Relaxed surfaces of SrZnSi (P63/mmc)

Miller indices refer to the conventional cell with roughly a = 4.3 Å, c = 9.0 Å. A slab's termination, or an adsorbate's site, needn't be the most stable one. Unless it was free, the lattice is the bulk crystal's, which may come from another functional.

A (0001) slab (8 Si, 8 Sr and 8 Zn atoms), relaxed in r2SCAN:
24
Lattice="4.2741 0 0 0 7.403 0 0 0 33.4741" pbc="T T F"
Sr 0 7.296 8.084
Si 2.137 1.256 9.82
Zn 0 2.543 9.829
Zn 2.137 6.093 10.031
Si 0 4.939 10.138
Sr 0 0.027 12.232
Sr 2.137 3.668 12.207
Zn 2.137 1.23 14.484
Si 0 2.463 14.487
Zn 0 4.939 14.454
Si 2.137 6.174 14.481
Sr 2.137 3.707 16.723
Sr 0 7.397 16.751
Si 2.137 1.239 18.987
Zn 0 2.472 18.99
Si 0 4.931 18.993
Zn 2.137 6.166 19.02
Sr 2.137 3.674 21.242
Sr 0 0.034 21.267
Si 2.137 6.165 23.336
Zn 0 5.012 23.443
Zn 2.137 1.158 23.645
Si 0 2.445 23.654
Sr 2.137 3.808 25.39

A (0001) slab (4 Si, 4 Sr and 4 Zn atoms), relaxed in r2SCAN with the first 6 atoms held:
12
Lattice="4.2741 0 0 -2.1371 3.7015 0 0 0 31.2149" pbc="T T F"
Si 2.137 1.234 12.219
Zn 0 2.468 12.219
Sr 0 0 14.478
Zn 2.137 1.234 16.737
Si 0 2.468 16.737
Sr 0 0 18.996
Zn 2.137 1.234 7.539
Si 0 2.468 7.756
Sr 0 0 9.862
Si 2.137 1.234 21.325
Zn 0 2.468 21.325
Sr 0 0 23.426

A (10-12) slab (10 Si, 10 Sr and 10 Zn atoms), relaxed in r2SCAN:
30
Lattice="4.2741 0 0 0 11.6822 0 0 0 27.8081" pbc="T T F"
Zn 2.137 0.805 7.925
Si 0 6.821 7.874
Sr 2.137 9.136 7.961
Sr 0 3.565 8.263
Si 0 0.143 8.546
Zn 2.137 5.986 8.655
Zn 0 10.218 10.474
Si 2.137 4.334 10.566
Sr 0 6.948 11.021
Sr 2.137 1.103 11.106
Zn 0 3.591 11.543
Si 2.137 9.54 11.467
Zn 2.137 7.967 13.357
Si 0 2.105 13.489
Sr 2.137 4.645 13.904
Sr 0 10.486 13.904
Si 0 7.185 14.319
Zn 2.137 1.324 14.451
Zn 0 5.699 16.266
Si 2.137 11.433 16.341
Sr 2.137 8.188 16.702
Sr 0 2.343 16.787
Si 2.137 4.957 17.242
Zn 0 10.754 17.334
Zn 2.137 3.304 19.154
Si 0 9.148 19.262
Sr 0 5.726 19.545
Sr 2.137 0.155 19.848
Si 0 2.47 19.934
Zn 2.137 8.486 19.883

A (10-10) slab (8 Si, 8 Sr and 8 Zn atoms), relaxed in r2SCAN:
24
Lattice="4.2741 0 0 0 9.0371 0 0 0 31.4399" pbc="T T F"
Zn 2.137 2.259 8.043
Si 0 2.259 8.907
Sr 2.137 4.639 10.204
Sr 2.137 8.916 10.204
Zn 0 2.259 11.375
Si 0 6.778 11.402
Si 2.137 2.259 12.582
Zn 2.137 6.778 12.686
Sr 0 4.531 13.864
Sr 0 9.025 13.864
Zn 2.137 2.259 15.061
Si 2.137 6.778 15.148
Si 0 2.259 16.292
Zn 0 6.778 16.379
Sr 2.137 0.012 17.575
Sr 2.137 4.506 17.575
Zn 0 2.259 18.754
Si 0 6.778 18.858
Si 2.137 2.259 20.038
Zn 2.137 6.778 20.065
Sr 0 0.121 21.236
Sr 0 4.398 21.236
Si 2.137 6.778 22.532
Zn 0 6.778 23.397

A (11-24) slab (14 Si, 14 Sr and 14 Zn atoms), relaxed in r2SCAN:
42
Lattice="7.403 0 0 0 12.4395 0 0 0 24.7152" pbc="T T F"
Si 1.251 0.283 7.716
Sr 0.134 3.216 7.676
Si 6.152 6.503 7.716
Sr 7.269 9.436 7.676
Zn 1.003 6.16 8.052
Zn 6.4 12.38 8.052
Sr 3.695 1.748 9.207
Zn 5.045 4.888 9.168
Sr 3.708 7.968 9.207
Zn 2.358 11.108 9.168
Si 2.583 4.892 9.254
Si 4.82 11.112 9.254
Si 6.2 3.389 10.722
Si 1.203 9.608 10.722
Zn 1.272 3.431 10.756
Zn 6.131 9.651 10.756
Sr 0.044 0.357 10.937
Sr 7.359 6.577 10.937
Si 2.53 1.987 12.358
Zn 4.968 1.987 12.358
Sr 3.702 5.097 12.358
Zn 2.435 8.207 12.358
Si 4.873 8.207 12.358
Sr 3.702 11.316 12.358
Sr 0.044 3.617 13.778
Sr 7.359 9.836 13.778
Zn 1.272 0.543 13.96
Si 6.2 0.585 13.993
Si 1.203 6.805 13.993
Zn 6.131 6.762 13.96
Sr 3.695 2.225 15.509
Zn 2.358 5.305 15.547
Si 4.82 5.302 15.461
Sr 3.708 8.445 15.509
Si 2.583 11.521 15.461
Zn 5.045 11.525 15.547
Zn 6.4 4.033 16.663
Zn 1.003 10.253 16.663
Sr 0.134 0.758 17.04
Si 1.251 3.691 16.999
Sr 7.269 6.977 17.04
Si 6.152 9.91 16.999

A (10-13) slab (20 Si, 20 Sr and 20 Zn atoms), relaxed in r2SCAN:
60
Lattice="8.5483 0 0 2.1371 14.3171 0 0 0 27.0821" pbc="T T F"
Sr 8.549 0.274 7.773
Zn 4.275 2.63 8.061
Zn 8.549 3.462 8.075
Si 2.059 2.445 8.661
Si 6.491 2.445 8.661
Sr 2.124 5.84 8.981
Sr 6.421 5.834 8.985
Si 2.136 9.128 9.26
Si 6.411 9.08 9.253
Zn 4.269 8.12 9.841
Zn 8.552 8.129 9.861
Sr 4.311 11.343 9.923
Sr 8.51 11.347 9.922
Zn 2.188 0.43 10.144
Zn 6.361 0.43 10.144
Si 2.137 13.753 10.797
Si 6.411 13.872 11.02
Sr 4.274 2.827 11.291
Sr 8.548 2.825 11.288
Si 4.271 6.1 11.373
Si 8.551 6.113 11.41
Zn 2.138 5.163 12.195
Zn 6.41 5.171 12.197
Sr 2.138 8.555 12.387
Sr 6.41 8.565 12.385
Zn 2.137 11.87 12.422
Zn 6.411 11.909 12.495
Si 4.274 11.008 13.309
Si 8.548 11.007 13.31
Sr 4.274 14.298 13.541
Sr 8.548 14.298 13.541
Si 2.137 3.271 13.773
Si 6.411 3.272 13.772
Zn 8.548 2.37 14.587
Zn 4.274 2.409 14.66
Sr 4.273 5.725 14.695
Sr 8.549 5.714 14.697
Zn 4.273 9.116 14.887
Zn 8.55 9.109 14.885
Si 2.14 8.18 15.709
Si 6.408 8.167 15.672
Sr 2.137 11.452 15.791
Sr 6.411 11.454 15.794
Si 8.548 0.407 16.063
Si 4.274 0.526 16.286
Zn 4.223 13.85 16.938
Zn 8.599 13.849 16.938
Sr 2.1 2.936 17.159
Sr 6.449 2.932 17.16
Zn 2.142 6.159 17.242
Zn 6.407 6.151 17.221
Si 4.275 5.151 17.823
Si 8.549 5.2 17.829
Sr 4.287 8.44 18.101
Sr 8.538 8.445 18.097
Si 4.353 11.835 18.421
Si 8.468 11.835 18.421
Zn 6.41 10.817 19.007
Zn 2.136 11.649 19.021
Sr 6.41 14.005 19.309
